Relaxed crystal structures

Ni3AlO6 (R3), relaxed in r2SCAN:
{"group": "R3", "cell": {"a": 4.825, "c": 13.183}, "sites": [["Ni", "3a", 0, 0, 0.142], ["Ni", "3a", 0, 0, 0.338], ["Ni", "3a", 0, 0, 0.6386], ["Al", "3a", 0, 0, 0.8372], ["O", "9b", 0.3103, 0.0072, 0.2351], ["O", "9b", 1.0072, 0.7002, 0.7403]]}

Y3Ni2Al3O12 (R-3), relaxed in r2SCAN:
{"group": "R-3", "cell": {"a": 17.092, "c": 10.45}, "sites": [["Y", "18f", 0.0003, 0.3746, 0.2517], ["Y", "18f", 0.0012, 0.8754, 0.2463], ["Ni", "3a", 0, 0, 0], ["Ni", "3b", 0, 0, 0.5], ["Ni", "9d", 0.5, 0, 0.5], ["Ni", "9e", 0.5, 0, 0], ["Al", "18f", 0.0376, 0.2072, 0.0883], ["Al", "18f", 0.0461, 0.8356, 0.5794], ["O", "18f", 0.0026, 0.095, 0.1257], ["O", "18f", 0.0084, 0.9153, 0.6089], ["O", "18f", 0.0301, 0.2776, 0.3827], ["O", "18f", 0.0436, 0.7603, 0.874], ["O", "18f", 0.0522, 0.233, 0.9241], ["O", "18f", 0.062, 0.8234, 0.4144], ["O", "18f", 0.0695, 0.5426, 0.8453], ["O", "18f", 0.0744, 0.5233, 0.3435]]}

Ni4Al6O15(BO3) (Pm), relaxed in r2SCAN:
{"group": "Pm", "cell": {"a": 8.528, "b": 8.514, "c": 8.555, "beta": 119.6}, "sites": [["Ni", "1a", 0, 0, 0], ["Ni", "1a", 0.0091, 0, 0.3202], ["Ni", "1a", 0.2991, 0, 0.643], ["Ni", "1a", 0.6684, 0, 0.3026], ["Ni", "1b", 0.0071, 0.5, 0.6556], ["Ni", "1b", 0.3094, 0.5, 0.2892], ["Ni", "1b", 0.329, 0.5, 0.9668], ["Ni", "1b", 0.6512, 0.5, 1], ["Al", "2c", 0.3055, 0.326, 0.6342], ["Al", "2c", 0.3188, 0.174, 0.2969], ["Al", "2c", 0.647, 0.1707, 0.9825], ["Al", "2c", 0.6643, 0.3282, 0.3158], ["Al", "2c", 0.9896, 0.3293, 0.9896], ["Al", "2c", 0.9944, 0.1718, 0.6556], ["B", "1a", 0.3257, 0, 0.9829], ["B", "1b", 0.9911, 0.5, 0.314], ["O", "1a", 0.2088, 0, 0.8018], ["O", "1a", 0.2571, 0, 0.0976], ["O", "1a", 0.3182, 0, 0.4317], ["O", "1a", 0.5085, 0, 0.0484], ["O", "1a", 0.7627, 0, 0.9532], ["O", "1a", 0.8543, 0, 0.5407], ["O", "1b", 0.056, 0.5, 0.1963], ["O", "1b", 0.1054, 0.5, 0.4963], ["O", "1b", 0.4408, 0.5, 0.7697], ["O", "1b", 0.5478, 0.5, 0.3403], ["O", "1b", 0.8088, 0.5, 0.249], ["O", "1b", 0.9604, 0.5, 0.8459], ["O", "2c", 0.0594, 0.1576, 0.1703], ["O", "2c", 0.1258, 0.1545, 0.5288], ["O", "2c", 0.1781, 0.3449, 0.7684], ["O", "2c", 0.2517, 0.3486, 0.1149], ["O", "2c", 0.342, 0.3345, 0.4437], ["O", "2c", 0.4527, 0.1663, 0.7575], ["O", "2c", 0.5386, 0.3434, 0.0599], ["O", "2c", 0.5458, 0.1637, 0.3369], ["O", "2c", 0.7643, 0.3353, 0.958], ["O", "2c", 0.7849, 0.1508, 0.2442], ["O", "2c", 0.855, 0.335, 0.5372], ["O", "2c", 0.9657, 0.1652, 0.8487]]}

NaBeNi4Al6O18 (P21/m), relaxed in r2SCAN:
{"group": "P2_1/m", "cell": {"a": 8.593, "b": 8.373, "c": 8.691, "beta": 119.99}, "sites": [["Na", "2a", 0, 0, 0], ["Be", "2e", 0.3323, 0.25, 0.6655], ["Ni", "2e", 0.65, 0.25, 0.3282], ["Ni", "2e", 0.9838, 0.25, 0.3452], ["Ni", "2e", 0.6556, 0.25, 0.6432], ["Ni", "2e", 0.3604, 0.25, 0.0103], ["Al", "4f", 0.9832, 0.5825, 0.3377], ["Al", "4f", 0.6615, 0.5808, 0.6418], ["Al", "4f", 0.3539, 0.5822, 0.0175], ["O", "2e", 0.1324, 0.25, 0.5984], ["O", "2e", 0.4, 0.25, 0.5347], ["O", "2e", 0.4642, 0.25, 0.8639], ["O", "4f", 0.1307, 0.5942, 0.5977], ["O", "4f", 0.3994, 0.5922, 0.5257], ["O", "4f", 0.4685, 0.5932, 0.8752], ["O", "2e", 0.325, 0.25, 0.2094], ["O", "2e", 0.8028, 0.25, 0.1035], ["O", "2e", 0.8965, 0.25, 0.6997], ["O", "4f", 0.3091, 0.5807, 0.2041], ["O", "4f", 0.797, 0.5825, 0.1043], ["O", "4f", 0.8968, 0.5832, 0.6932]]}

Na2Be2Ni7ScAl12O36 (Pm), relaxed in r2SCAN:
{"group": "Pm", "cell": {"a": 8.649, "b": 8.394, "c": 8.688, "beta": 120}, "sites": [["Na", "2c", -0.0003, 0.222, -0.0001], ["Be", "1a", 0.3317, 0, 0.6652], ["Be", "1b", 0.6656, 0.5, 0.3327], ["Sc", "1b", 0.3325, 0.5, 0.6664], ["Ni", "1a", 0.6531, 0, 0.3293], ["Ni", "1a", 0.9838, 0, 0.3451], ["Ni", "1a", 0.6555, 0, 0.6427], ["Ni", "1a", 0.3608, 0, 0.0112], ["Ni", "1b", 0.0096, 0.5, 0.6523], ["Ni", "1b", 0.3472, 0.5, 0.3574], ["Ni", "1b", 0.6428, 0.5, 0.9893], ["Al", "2c", 0.9804, 0.33, 0.3379], ["Al", "2c", 0.6619, 0.3303, 0.6433], ["Al", "2c", 0.3574, 0.3302, 0.0183], ["Al", "2c", 0.0154, 0.1676, 0.6614], ["Al", "2c", 0.3391, 0.1691, 0.3573], ["Al", "2c", 0.646, 0.1683, 0.983], ["O", "1a", 0.1319, 0, 0.5979], ["O", "1a", 0.401, 0, 0.5349], ["O", "1a", 0.4641, 0, 0.8644], ["O", "1b", 0.8638, 0.5, 0.3999], ["O", "1b", 0.5998, 0.5, 0.4642], ["O", "1b", 0.5356, 0.5, 0.1348], ["O", "2c", 0.1187, 0.3367, 0.5947], ["O", "2c", 0.4035, 0.3383, 0.5242], ["O", "2c", 0.4756, 0.3382, 0.8788], ["O", "2c", 0.8661, 0.1526, 0.3996], ["O", "2c", 0.6021, 0.1561, 0.4734], ["O", "2c", 0.5319, 0.1552, 0.1271], ["O", "1a", 0.316, 0, 0.205], ["O", "1a", 0.8039, 0, 0.1021], ["O", "1a", 0.8977, 0, 0.7028], ["O", "1b", 0.6731, 0.5, 0.7884], ["O", "1b", 0.2114, 0.5, 0.8835], ["O", "1b", 0.1153, 0.5, 0.3273], ["O", "2c", 0.3061, 0.3318, 0.201], ["O", "2c", 0.8001, 0.3326, 0.1043], ["O", "2c", 0.8961, 0.3327, 0.696], ["O", "2c", 0.691, 0.168, 0.796], ["O", "2c", 0.2046, 0.1675, 0.8953], ["O", "2c", 0.1042, 0.1671, 0.3089]]}

NaBe2Ni7ScAl12O36 (P-6), relaxed in r2SCAN:
{"group": "P-6", "cell": {"a": 8.661, "c": 8.408}, "sites": [["Na", "1a", 0, 0, 0], ["Be", "1c", "1/3", "2/3", 0], ["Be", "1f", "2/3", "1/3", 0.5], ["Sc", "1d", "1/3", "2/3", 0.5], ["Ni", "1e", "2/3", "1/3", 0], ["Ni", "3j", 0.9855, 0.3482, 0], ["Ni", "3k", 0.0078, 0.6474, 0.5], ["Al", "6l", 0.9835, 0.3335, 0.3314], ["Al", "6l", 0.0176, 0.6653, 0.1696], ["O", "3j", 0.1333, 0.5996, 0], ["O", "3k", 0.8646, 0.3977, 0.5], ["O", "6l", 0.119, 0.593, 0.3361], ["O", "6l", 0.8676, 0.3999, 0.1528], ["O", "3j", 0.3058, 0.1998, 0], ["O", "3k", 0.6687, 0.7893, 0.5], ["O", "6l", 0.312, 0.2051, 0.3336], ["O", "6l", 0.6922, 0.7953, 0.1651]]}

Na2Be2Ni7ScAl12O36 (Pm), relaxed in r2SCAN:
{"group": "Pm", "cell": {"a": 8.644, "b": 8.4, "c": 8.684, "beta": 120.01}, "sites": [["Na", "1a", 0.0041, 0, 0.0026], ["Na", "1b", -0.0001, 0.5, 0.0002], ["Be", "1a", 0.332, 0, 0.6653], ["Be", "1b", 0.6657, 0.5, 0.3327], ["Sc", "1b", 0.3326, 0.5, 0.6663], ["Ni", "1a", 0.6536, 0, 0.3293], ["Ni", "1a", 0.9844, 0, 0.3482], ["Ni", "1a", 0.6526, 0, 0.64], ["Ni", "1a", 0.3633, 0, 0.0108], ["Ni", "1b", 0.009, 0.5, 0.6488], ["Ni", "1b", 0.3507, 0.5, 0.3601], ["Ni", "1b", 0.6399, 0.5, 0.9899], ["Al", "2c", 0.9805, 0.3284, 0.3363], ["Al", "2c", 0.6635, 0.3286, 0.6449], ["Al", "2c", 0.3558, 0.3285, 0.0182], ["Al", "2c", 0.0153, 0.1686, 0.664], ["Al", "2c", 0.3366, 0.1701, 0.3545], ["Al", "2c", 0.649, 0.1693, 0.9832], ["O", "1a", 0.1321, 0, 0.5991], ["O", "1a", 0.4, 0, 0.5338], ["O", "1a", 0.4655, 0, 0.8643], ["O", "1b", 0.864, 0.5, 0.3988], ["O", "1b", 0.601, 0.5, 0.4654], ["O", "1b", 0.5345, 0.5, 0.1347], ["O", "2c", 0.1193, 0.337, 0.5936], ["O", "2c", 0.4046, 0.3384, 0.5258], ["O", "2c", 0.474, 0.3383, 0.8783], ["O", "2c", 0.8665, 0.1533, 0.4011], ["O", "2c", 0.6004, 0.1567, 0.4718], ["O", "2c", 0.533, 0.1558, 0.127], ["O", "1a", 0.3166, 0, 0.2047], ["O", "1a", 0.8023, 0, 0.1049], ["O", "1a", 0.895, 0, 0.6982], ["O", "1b", 0.6791, 0.5, 0.7925], ["O", "1b", 0.2072, 0.5, 0.8857], ["O", "1b", 0.1134, 0.5, 0.3211], ["O", "2c", 0.306, 0.3344, 0.2014], ["O", "2c", 0.7998, 0.3353, 0.1037], ["O", "2c", 0.8967, 0.3353, 0.696], ["O", "2c", 0.6924, 0.166, 0.7961], ["O", "2c", 0.2044, 0.1655, 0.8962], ["O", "2c", 0.1033, 0.1652, 0.308]]}

NaSrBe2Ni6ScAl13O36 (Pm), relaxed in r2SCAN:
{"group": "Pm", "cell": {"a": 8.669, "b": 8.388, "c": 8.725, "beta": 119.89}, "sites": [["Na", "1a", 0.0025, 0, -0.0021], ["Sr", "1b", 0.001, 0.5, 0.0012], ["Be", "1a", 0.3285, 0, 0.6667], ["Be", "1b", 0.6678, 0.5, 0.3329], ["Sc", "1b", 0.3338, 0.5, 0.6667], ["Ni", "1a", 0.6583, 0, 0.3309], ["Al", "1a", 0.9826, 0, 0.3378], ["Ni", "1a", 0.6501, 0, 0.6383], ["Ni", "1a", 0.3621, 0, 0.0114], ["Ni", "1b", 0.0103, 0.5, 0.6483], ["Ni", "1b", 0.3526, 0.5, 0.3618], ["Ni", "1b", 0.6391, 0.5, 0.9896], ["Al", "2c", 0.9793, 0.3241, 0.3411], ["Al", "2c", 0.6605, 0.3261, 0.6389], ["Al", "2c", 0.3612, 0.3258, 0.0197], ["Al", "2c", 0.0154, 0.1656, 0.6603], ["Al", "2c", 0.3328, 0.1698, 0.353], ["Al", "2c", 0.6489, 0.1661, 0.9816], ["O", "1a", 0.1331, 0, 0.6053], ["O", "1a", 0.3987, 0, 0.535], ["O", "1a", 0.4637, 0, 0.8643], ["O", "1b", 0.8657, 0.5, 0.4004], ["O", "1b", 0.6017, 0.5, 0.4642], ["O", "1b", 0.5373, 0.5, 0.1355], ["O", "2c", 0.1216, 0.3378, 0.5961], ["O", "2c", 0.405, 0.339, 0.5252], ["O", "2c", 0.4754, 0.3381, 0.8789], ["O", "2c", 0.8679, 0.1571, 0.403], ["O", "2c", 0.5978, 0.1563, 0.4701], ["O", "2c", 0.533, 0.1559, 0.127], ["O", "1a", 0.3136, 0, 0.2038], ["O", "1a", 0.7968, 0, 0.1009], ["O", "1a", 0.8924, 0, 0.6967], ["O", "1b", 0.6753, 0.5, 0.7884], ["O", "1b", 0.2118, 0.5, 0.8862], ["O", "1b", 0.1142, 0.5, 0.3254], ["O", "2c", 0.305, 0.3366, 0.1995], ["O", "2c", 0.8022, 0.336, 0.1023], ["O", "2c", 0.8982, 0.3362, 0.6997], ["O", "2c", 0.691, 0.1676, 0.7937], ["O", "2c", 0.2031, 0.1672, 0.8987], ["O", "2c", 0.1049, 0.1661, 0.3096]]}

Ni3Al2O8 (C2/m), relaxed in r2SCAN:
{"group": "C2/m", "cell": {"a": 8.887, "b": 5.638, "c": 4.743, "beta": 89.61}, "sites": [["Ni", "2c", 0, 0, 0.5], ["Ni", "4i", 0.7194, 0, 0.5187], ["Al", "4g", 0, 0.2522, 0], ["O", "8j", 0.1301, 0.2249, 0.339], ["O", "4i", 0.1083, 0, 0.8246], ["O", "4i", 0.5992, 0, 0.8386]]}

NiGa2Al2O8 (C2/m), no spin, relaxed in r2SCAN:
{"group": "C2/m", "cell": {"a": 9.332, "b": 5.516, "c": 4.903, "beta": 96.73}, "sites": [["Ni", "2c", 0, 0, 0.5], ["Ga", "4i", 0.7065, 0, 0.5875], ["Al", "4g", 0, 0.2519, 0], ["O", "8j", 0.1248, 0.2263, 0.3611], ["O", "4i", 0.0988, 0, 0.8452], ["O", "4i", 0.6039, 0, 0.8747]]}

Na2YBe2Ni7Al12O36 (Pm), relaxed in r2SCAN:
{"group": "Pm", "cell": {"a": 8.693, "b": 8.433, "c": 8.729, "beta": 120.01}, "sites": [["Na", "1a", 0.0034, 0, 0.0023], ["Na", "1b", -0.0004, 0.5, -0.0003], ["Be", "1a", 0.3319, 0, 0.6652], ["Be", "1b", 0.6656, 0.5, 0.3325], ["Y", "1b", 0.3323, 0.5, 0.666], ["Ni", "1a", 0.6551, 0, 0.3299], ["Ni", "1a", 0.9846, 0, 0.3486], ["Ni", "1a", 0.652, 0, 0.6397], ["Ni", "1a", 0.3633, 0, 0.0108], ["Ni", "1b", 0.0044, 0.5, 0.6473], ["Ni", "1b", 0.352, 0.5, 0.3569], ["Ni", "1b", 0.6427, 0.5, 0.9941], ["Al", "2c", 0.9794, 0.327, 0.3364], ["Al", "2c", 0.663, 0.327, 0.6435], ["Al", "2c", 0.357, 0.3271, 0.0191], ["Al", "2c", 0.0135, 0.1678, 0.6643], ["Al", "2c", 0.3357, 0.1689, 0.3515], ["Al", "2c", 0.6507, 0.1685, 0.9851], ["O", "1a", 0.1317, 0, 0.5987], ["O", "1a", 0.4002, 0, 0.5336], ["O", "1a", 0.4653, 0, 0.8648], ["O", "1b", 0.8623, 0.5, 0.3977], ["O", "1b", 0.6017, 0.5, 0.4646], ["O", "1b", 0.5349, 0.5, 0.1361], ["O", "2c", 0.1087, 0.3321, 0.5902], ["O", "2c", 0.4077, 0.3335, 0.5183], ["O", "2c", 0.4811, 0.3335, 0.8885], ["O", "2c", 0.8649, 0.1512, 0.3995], ["O", "2c", 0.6023, 0.1543, 0.4717], ["O", "2c", 0.5331, 0.1534, 0.129], ["O", "1a", 0.3128, 0, 0.2024], ["O", "1a", 0.803, 0, 0.1049], ["O", "1a", 0.895, 0, 0.6992], ["O", "1b", 0.6732, 0.5, 0.789], ["O", "1b", 0.2102, 0.5, 0.8832], ["O", "1b", 0.1156, 0.5, 0.3265], ["O", "2c", 0.3042, 0.3343, 0.1984], ["O", "2c", 0.8023, 0.3351, 0.1047], ["O", "2c", 0.8954, 0.3352, 0.6976], ["O", "2c", 0.6906, 0.166, 0.7952], ["O", "2c", 0.2052, 0.1656, 0.8954], ["O", "2c", 0.1038, 0.1653, 0.3095]]}

Na2Be2Ni7ScAl12O36 (P1), relaxed in r2SCAN:
{"group": "P1", "cell": {"a": 8.649, "b": 8.389, "c": 8.645, "alpha": 90.23, "beta": 119.84, "gamma": 90.19}, "sites": [["Na", "1a", 0.0026, 0.9786, 1.0013], ["Na", "1a", 1.0016, 0.4765, -0.0016], ["Be", "1a", 0.3337, 0.0009, 0.668], ["Be", "1a", 0.6673, 0.4989, 0.3331], ["Sc", "1a", 0.3296, 0.5012, 0.6647], ["Al", "1a", 0.6687, 0.9977, 0.3357], ["Ni", "1a", 0.3669, 0.3322, 0.0255], ["Ni", "1a", 0.9874, 0.0002, 0.349], ["Ni", "1a", 0.6511, 0.001, 0.6386], ["Ni", "1a", 0.3644, 1.0005, 0.0157], ["Ni", "1a", 0.0077, 0.5027, 0.6489], ["Ni", "1a", 0.3495, 0.4998, 0.358], ["Ni", "1a", 0.6397, 0.5, 0.989], ["Al", "1a", 0.9793, 0.3278, 0.3375], ["Al", "1a", 0.9795, 0.6715, 0.3359], ["Al", "1a", 0.6614, 0.3274, 0.6413], ["Al", "1a", 0.6626, 0.6724, 0.643], ["Al", "1a", 0.3546, 0.6737, 0.0182], ["Al", "1a", 0.0181, 0.1725, 0.666], ["Al", "1a", 0.0169, 0.8324, 0.6637], ["Al", "1a", 0.3351, 0.1675, 0.3521], ["Al", "1a", 0.3367, 0.8303, 0.3538], ["Al", "1a", 0.6496, 0.1667, 0.9859], ["Al", "1a", 0.6467, 0.8303, 0.9828], ["O", "1a", 0.1339, 0.0021, 0.6007], ["O", "1a", 0.4005, -0.0003, 0.5347], ["O", "1a", 0.4666, -0.0006, 0.8673], ["O", "1a", 0.8629, 0.4998, 0.3947], ["O", "1a", 0.6003, 0.499, 0.464], ["O", "1a", 0.5345, 0.5038, 0.135], ["O", "1a", 0.1191, 0.3386, 0.5945], ["O", "1a", 0.1192, 0.6649, 0.5929], ["O", "1a", 0.4039, 0.3373, 0.5232], ["O", "1a", 0.406, 0.6624, 0.5257], ["O", "1a", 0.4717, 0.335, 0.8788], ["O", "1a", 0.474, 0.6621, 0.8786], ["O", "1a", 0.8659, 0.151, 0.4011], ["O", "1a", 0.8646, 0.8492, 0.3998], ["O", "1a", 0.6, 0.1514, 0.4652], ["O", "1a", 0.6006, 0.8493, 0.4652], ["O", "1a", 0.5449, 0.1444, 0.141], ["O", "1a", 0.535, 0.847, 0.1347], ["O", "1a", 0.3076, -0.001, 0.2011], ["O", "1a", 0.8034, -0.0015, 0.1063], ["O", "1a", 0.8946, 0.0024, 0.6955], ["O", "1a", 0.6764, 0.4996, 0.7907], ["O", "1a", 0.2038, 0.5059, 0.8822], ["O", "1a", 0.1139, 0.4998, 0.3218], ["O", "1a", 0.2944, 0.3338, 0.1949], ["O", "1a", 0.3053, 0.6654, 0.201], ["O", "1a", 0.7989, 0.3348, 0.1028], ["O", "1a", 0.7986, 0.6654, 0.1019], ["O", "1a", 0.8954, 0.3362, 0.6965], ["O", "1a", 0.8941, 0.6678, 0.6933], ["O", "1a", 0.6883, 0.1674, 0.7944], ["O", "1a", 0.691, 0.8352, 0.7948], ["O", "1a", 0.2081, 0.1655, 0.9027], ["O", "1a", 0.2038, 0.8361, 0.8965], ["O", "1a", 0.1038, 0.1662, 0.3092], ["O", "1a", 0.1039, 0.834, 0.3084]]}

Na2Be2Ni7ScAl12O36 (P3), relaxed in r2SCAN:
{"group": "P3", "cell": {"a": 8.667, "c": 8.382}, "sites": [["Na", "1a", 0, 0, 0.0702], ["Na", "1a", 0, 0, 0.529], ["Be", "1b", "1/3", "2/3", 0.3457], ["Sc", "1b", "1/3", "2/3", 0.8283], ["Be", "1c", "2/3", "1/3", 0.4958], ["Ni", "1c", "2/3", "1/3", 0.0041], ["Ni", "3d", 0.9885, 0.3533, 0.0003], ["Ni", "3d", 0.021, 0.6554, 0.5003], ["Al", "3d", 0.9786, 0.3319, 0.3299], ["Al", "3d", 0.9825, 0.3405, 0.6665], ["Al", "3d", 0.0204, 0.663, 0.1651], ["Al", "3d", 0.0016, 0.6608, 0.8327], ["O", "3d", 0.1308, 0.5959, 0.3356], ["O", "3d", 0.117, 0.5935, 0.6711], ["O", "3d", 0.1268, 0.5999, 0.9957], ["O", "3d", 0.8673, 0.4023, 0.4973], ["O", "3d", 0.8712, 0.402, 0.1576], ["O", "3d", 0.864, 0.3977, 0.8463], ["O", "3d", 0.3004, 0.1927, 0.0013], ["O", "3d", 0.3073, 0.2087, 0.3335], ["O", "3d", 0.3039, 0.1991, 0.6614], ["O", "3d", 0.6938, 0.7985, 0.4995], ["O", "3d", 0.6905, 0.7946, 0.166], ["O", "3d", 0.6697, 0.7857, 0.8317]]}
